Relaxed surfaces of SiLi2MgTe4 (I-4)

Miller indices refer to the conventional cell with roughly a = 6.3 Å, c = 12.3 Å. A slab's termination, or an adsorbate's site, needn't be the most stable one. Unless it was free, the lattice is the bulk crystal's, which may come from another functional.

A (101) slab (6 Li, 3 Mg, 3 Si and 12 Te atoms), relaxed in r2SCAN+rVV10 with the first 11 atoms held:
24
Lattice="6.4008 0 0 -3.2004 6.7306 0 0 0 30.3932" pbc="T T F"
Li 0 2.165 11.971
Te 4.639 0.104 12.791
Mg 3.2 4.77 13.379
Te 1.701 2.58 14.198
Si 3.2 0.643 14.787
Te -1.439 5.408 15.429
Li 0 3.248 16.195
Te 4.7 1.212 16.73
Li 3.2 5.852 17.602
Te 1.439 3.791 18.422
Mg 3.2 1.726 19.01
Te 4.537 3.149 7.127
Mg -0.324 1.238 8.271
Te 1.657 5.524 8.442
Si 3.211 3.686 9.128
Te 1.802 1.702 9.924
Li 0.014 6.19 10.463
Te -1.708 4.228 11.145
Te -1.513 6.262 19.852
Si 0.035 4.356 20.437
Te 5.031 2.312 21.049
Li 2.925 6.631 21.596
Li 2.969 3.155 22.445
Te 1.091 4.965 22.63

A (103) slab (8 Li, 4 Mg, 4 Si and 16 Te atoms), relaxed in r2SCAN+rVV10 with the first 12 atoms held:
32
Lattice="6.4008 0 0 -3.2004 11.2801 0 0 0 27.3758" pbc="T T F"
Li 3.2 3.492 11.36
Te 1.499 5.738 11.647
Li 3.2 7.77 12.2
Te 1.761 10.024 12.615
Si 0 0.768 13.04
Te 4.902 2.74 13.496
Mg 0 5.046 13.88
Te -1.761 7.128 14.401
Li 0 9.324 14.72
Te 1.499 0.29 15.007
Li 3.2 2.322 15.56
Te 1.761 4.576 15.974
Te 1.169 6.436 7.494
Li 0.259 9.021 7.703
Te 3.942 0.3 7.954
Li -0.126 1.297 8.697
Te 4.878 4.047 9.191
Mg 3.183 6.197 9.251
Si -0.078 6.047 9.638
Te -1.426 8.175 10.07
Mg 0.219 10.806 10.449
Te 1.381 1.312 11.011
Si 3.25 6.569 16.471
Te 1.704 8.557 16.754
Mg 3.193 10.802 17.263
Te 4.728 1.726 17.757
Li -0.086 4.132 18.13
Te 4.441 6.142 18.572
Li -0.156 8.129 18.608
Si 2.712 1.405 19.144
Te -1.428 10.43 19.388
Te 1.686 3.218 20.217
